Relaxed structures: In0.5Ga0.5As/In0.5Al0.25Ga0.25As on In0.375Al0.625As(001)

Each layer is strained to the substrate's lattice, and an alloy is one quasirandom cell.

Bulk In0.5Al0.25Ga0.25As, strained in its (001) plane (4 Al, 16 As, 4 Ga and 8 In atoms), relaxed in r2SCAN+rVV10:
32
Lattice="8.235 0 0 0 8.235 0 0 0 11.8276" pbc="T T T"
Ga 4.157 4.151 0.681
In 8.199 4.152 0.683
In 4.156 8.197 0.69
In 8.193 8.194 0.686
As 2.167 4.118 2.096
As 2.055 0.003 2.218
As 6.069 4.227 2.216
As 6.175 8.125 2.34
In 2.101 2.101 3.748
In 6.139 2.097 3.749
In 2.099 6.137 3.748
Al 6.141 6.137 3.751
As 8.132 6.065 5.175
As 0.003 2.163 5.287
As 4.229 6.179 5.291
As 4.12 2.058 5.401
Ga 4.147 4.149 6.707
Ga 8.201 4.149 6.697
Al 4.148 8.206 6.716
In 8.199 8.2 6.707
As 2.056 4.225 8.029
As 6.174 4.127 8.134
As 2.164 8.126 8.133
As 6.064 0.003 8.241
In 2.091 2.093 9.556
Ga 6.14 2.099 9.562
Al 2.091 6.143 9.553
Al 6.148 6.151 9.562
As 0.002 6.173 10.858
As 8.127 2.056 10.972
As 4.121 6.068 10.971
As 4.223 2.159 11.085

A superlattice of the two layers (5 Al, 48 As, 17 Ga and 26 In atoms), relaxed in r2SCAN:
96
Lattice="8.235 0 0 0 8.235 0 0 0 35.4763" pbc="T T T"
Ga 4.148 4.146 0.734
Ga 8.199 4.154 0.719
Ga 4.157 8.192 0.746
In 8.202 8.196 0.733
As 2.054 4.141 2.031
As 6.174 4.197 2.147
As 2.167 8.219 2.143
As 6.072 8.139 2.259
In 2.104 2.1 3.655
In 6.142 2.088 3.693
In 2.093 6.14 3.688
Ga 6.135 6.13 3.658
As 8.119 6.172 5.075
As 0.016 2.05 5.195
As 4.23 6.069 5.198
As 4.113 2.166 5.316
Ga 4.16 4.156 6.723
In 8.201 4.151 6.711
In 4.153 8.199 6.72
In 8.191 8.189 6.718
As 2.164 4.224 8.133
As 6.077 4.119 8.247
As 2.055 8.123 8.247
As 6.172 0.005 8.362
In 2.091 2.09 9.65
Ga 2.097 6.136 9.646
Ga 6.137 2.096 9.669
Ga 6.146 6.145 9.657
As 0.005 6.075 10.965
As 8.129 2.162 11.071
As 4.12 6.171 11.072
As 4.218 2.054 11.178
Ga 4.145 4.146 12.485
Ga 8.197 4.155 12.471
Ga 4.155 8.196 12.497
In 8.202 8.202 12.491
As 2.052 4.112 13.783
As 2.168 0.011 13.897
As 6.171 4.222 13.893
As 6.07 8.124 14.008
In 2.104 2.102 15.443
In 6.143 2.092 15.414
In 2.09 6.141 15.41
Ga 6.133 6.134 15.426
As 8.135 6.174 16.824
As 8.225 2.054 16.949
As 4.206 6.071 16.944
As 4.143 2.165 17.068
Ga 4.159 4.157 18.468
In 8.198 4.155 18.467
In 4.156 8.198 18.476
In 8.19 8.191 18.471
As 2.166 4.148 19.874
As 6.07 4.217 19.996
As 2.054 8.225 19.995
As 6.175 8.138 20.121
In 2.102 2.108 21.498
In 6.14 2.099 21.527
In 2.099 6.144 21.534
Al 6.141 6.139 21.513
As 8.126 6.066 22.936
As 0.011 2.166 23.044
As 4.235 6.182 23.053
As 4.113 2.06 23.159
Ga 8.201 4.15 24.448
Ga 4.146 4.15 24.457
Al 4.148 8.21 24.465
In 8.199 8.203 24.455
As 2.056 4.228 25.77
As 6.174 4.128 25.875
As 2.164 8.129 25.873
As 6.065 0.006 25.98
In 2.089 2.095 27.287
Ga 6.14 2.101 27.291
Al 2.09 6.146 27.283
Al 6.149 6.154 27.291
As 0.003 6.172 28.578
As 8.125 2.057 28.694
As 4.12 6.07 28.689
As 4.224 2.16 28.805
Ga 4.156 4.153 30.216
In 8.2 4.152 30.224
In 4.153 8.198 30.226
In 8.192 8.194 30.223
As 2.168 4.109 31.628
As 2.054 0.012 31.747
As 6.067 4.235 31.745
As 6.174 8.119 31.867
In 6.142 2.096 33.249
In 2.104 2.1 33.287
In 2.097 6.139 33.252
Al 6.14 6.139 33.28
As 8.144 6.066 34.68
As 8.22 2.163 34.799
As 4.21 6.171 34.796
As 4.147 2.051 34.912
